Relaxed crystal structures

RbNa2Au2 (I4/mmm), relaxed in r2SCAN:
{"group": "I4/mmm", "cell": {"a": 4.743, "c": 13.022}, "sites": [["Rb", "2a", 0, 0, 0], ["Na", "4d", 0, 0.5, 0.25], ["Au", "4e", 0, 0, 0.3943]]}

RbLi2Au2 (I4/mmm), relaxed in r2SCAN:
{"group": "I4/mmm", "cell": {"a": 4.528, "c": 11.631}, "sites": [["Rb", "2a", 0, 0, 0], ["Li", "4d", 0, 0.5, 0.25], ["Au", "4e", 0, 0, 0.3786]]}

RbNaAu (P4/nmm), relaxed in r2SCAN:
{"group": "P4/nmm", "origin": 2, "cell": {"a": 4.827, "c": 8.758}, "sites": [["Na", "2a", 0.75, 0.25, 0], ["Au", "2c", 0.25, 0.25, 0.2146], ["Rb", "2c", 0.25, 0.25, 0.6457]]}

Rb3Au2 (P4/mbm), relaxed in r2SCAN:
{"group": "P4/mbm", "cell": {"a": 8.97, "c": 5.009}, "sites": [["Rb", "2a", 0, 0, 0], ["Rb", "4h", 0.163, 0.663, 0.5], ["Au", "4g", 0.3859, 0.8859, 0]]}

Rb2PtAu2 (Cmcm), relaxed in r2SCAN:
{"group": "Cmcm", "cell": {"a": 5.601, "b": 17.438, "c": 5.834}, "sites": [["Pt", "4a", 0, 0, 0], ["Au", "8g", 0.2571, 0.1084, 0.25], ["Rb", "4c", 0, 0.8048, 0.25], ["Rb", "4c", 0, 0.4322, 0.25]]}

Rb2Au2Zn (Cmcm), relaxed in r2SCAN:
{"group": "Cmcm", "cell": {"a": 7.23, "b": 16.332, "c": 5.585}, "sites": [["Zn", "4a", 0, 0, 0], ["Au", "8g", 0.1982, 0.1055, 0.25], ["Rb", "4c", 0, 0.7816, 0.25], ["Rb", "4c", 0, 0.4251, 0.25]]}

Rb2Au2Ga (Cmcm), relaxed in r2SCAN:
{"group": "Cmcm", "cell": {"a": 7.209, "b": 16.321, "c": 5.659}, "sites": [["Ga", "4a", 0, 0, 0], ["Au", "8g", 0.2048, 0.1042, 0.25], ["Rb", "4c", 0, 0.7831, 0.25], ["Rb", "4c", 0, 0.4245, 0.25]]}

Rb4AgAu4Zn (C2/m), relaxed in r2SCAN:
{"group": "C2/m", "cell": {"a": 16.858, "b": 7.316, "c": 5.384, "beta": 91.66}, "sites": [["Zn", "2a", 0, 0, 0], ["Ag", "2c", 0, 0, 0.5], ["Au", "8j", 0.1106, 0.2002, 0.2323], ["Rb", "4i", 0.7816, 0, 0.2536], ["Rb", "4i", 0.4253, 0, 0.2562]]}

Rb4Au4CdTl (C2/m), relaxed in r2SCAN:
{"group": "C2/m", "cell": {"a": 16.859, "b": 7.083, "c": 6.027, "beta": 90.16}, "sites": [["Cd", "2a", 0, 0, 0], ["Tl", "2c", 0, 0, 0.5], ["Au", "8j", 0.117, 0.2089, 0.2398], ["Rb", "4i", 0.7839, 0, 0.2508], ["Rb", "4i", 0.4266, 0, 0.2503]]}
